Relaxed surfaces of YNi2 (Cmcm)

Miller indices refer to the conventional cell with roughly a = 4.0 Å, b = 9.6 Å, c = 5.1 Å. A slab's termination, or an adsorbate's site, needn't be the most stable one. Unless it was free, the lattice is the bulk crystal's, which may come from another functional.

A (010) slab (12 Ni and 6 Y atoms), relaxed in r2SCAN:
18
Lattice="3.9512 0 0 0 5.1623 0 0 0 28.4072" pbc="T T F"
Y 0 1.291 7.856
Ni 0 3.872 8.77
Ni 1.976 2.609 9.504
Ni 1.976 5.134 9.504
Ni 0 1.291 10.312
Y 0 3.872 11.363
Y 1.976 1.291 12.336
Ni 1.976 3.872 13.465
Ni 0 0 14.204
Ni 0 2.581 14.204
Ni 1.976 1.291 14.942
Y 1.976 3.872 16.071
Y 0 1.291 17.044
Ni 0 3.872 18.095
Ni 1.976 0.028 18.903
Ni 1.976 2.553 18.903
Ni 0 1.291 19.637
Y 0 3.872 20.551

A (011) slab (20 Ni and 10 Y atoms), relaxed in r2SCAN:
30
Lattice="3.9512 0 0 0 10.6921 0 0 0 25.8815" pbc="T T F"
Ni 0 1.975 7.882
Y 1.976 5.881 8.116
Y 1.976 10.511 8.381
Ni 1.976 2.899 8.655
Ni 0 7.987 8.705
Ni 0 4.179 9.17
Ni 1.976 8.264 9.897
Y 0 1.801 10.461
Ni 0 9.516 10.6
Ni 1.976 4.21 10.701
Y 0 6.374 10.895
Ni 1.976 10.677 11.302
Ni 0 4.077 12.177
Y 1.976 8.481 12.728
Ni 0 0 12.941
Ni 1.976 5.346 12.941
Y 1.976 2.211 13.154
Ni 0 6.615 13.704
Ni 1.976 0.015 14.58
Y 0 4.319 14.987
Ni 1.976 6.482 15.18
Ni 0 1.176 15.282
Y 0 8.891 15.42
Ni 1.976 2.428 15.984
Ni 0 6.513 16.712
Ni 0 2.705 17.177
Ni 1.976 7.793 17.227
Y 1.976 0.181 17.5
Y 1.976 4.811 17.765
Ni 0 8.717 17.999

A (130) slab (20 Ni and 10 Y atoms), relaxed in r2SCAN:
30
Lattice="5.1623 0 0 0 7.5528 0 0 0 26.375" pbc="T T F"
Ni 1.291 5.077 7.82
Y 1.291 0.512 7.992
Ni 2.589 3.141 8.512
Ni 5.154 3.141 8.512
Y 3.872 5.722 8.483
Ni 3.872 1.065 8.882
Ni 1.291 1.942 10.148
Y 1.291 4.885 10.482
Ni 2.599 7.531 10.695
Ni 5.144 7.531 10.695
Y 3.872 2.702 10.996
Ni 3.872 5.548 11.366
Ni 1.291 6.473 12.535
Y 1.291 1.736 12.958
Ni 0 4.452 13.188
Ni 2.581 4.452 13.188
Y 3.872 7.169 13.417
Ni 3.872 2.431 13.84
Ni 1.291 3.356 15.009
Y 1.291 6.202 15.379
Ni 0.018 1.374 15.68
Ni 2.563 1.374 15.68
Y 3.872 4.019 15.893
Ni 3.872 6.962 16.227
Ni 1.291 0.287 17.493
Y 1.291 3.182 17.892
Ni 0.008 5.764 17.863
Ni 2.573 5.764 17.863
Y 3.872 0.839 18.383
Ni 3.872 3.828 18.555

A (021) slab (20 Ni and 10 Y atoms), relaxed in r2SCAN with the first 13 atoms held:
30
Lattice="3.9512 0 0 -1.9756 6.969 0 0 0 31.7397" pbc="T T F"
Y 1.976 2.214 12.647
Ni 0 0 13.166
Y 0 4.756 13.686
Ni 1.976 0.455 14.586
Ni 0 1.912 14.9
Ni 1.976 3.369 15.215
Y 1.976 6.037 16.115
Ni 0 3.824 16.634
Y 1.976 1.61 17.154
Ni 1.976 4.279 18.054
Ni 0 5.736 18.368
Ni 0 0.224 18.683
Y 0 2.892 19.583
Ni 0 0.298 7.755
Ni 1.976 1.331 8.358
Ni 0 2.661 8.564
Y 0 5.343 8.751
Ni 1.976 3.194 9.841
Y 0 0.806 10.323
Ni 0 3.767 11.035
Ni 1.976 5.056 11.405
Ni 0 6.398 11.702
Ni 1.976 0.702 20.195
Y 1.976 5.555 20.608
Ni 0 1.215 21.749
Ni 1.976 2.532 21.991
Ni 0 4.077 21.997
Ni 1.976 4.603 23.249
Y 0 6.707 23.205
Y 0 2.858 24.158
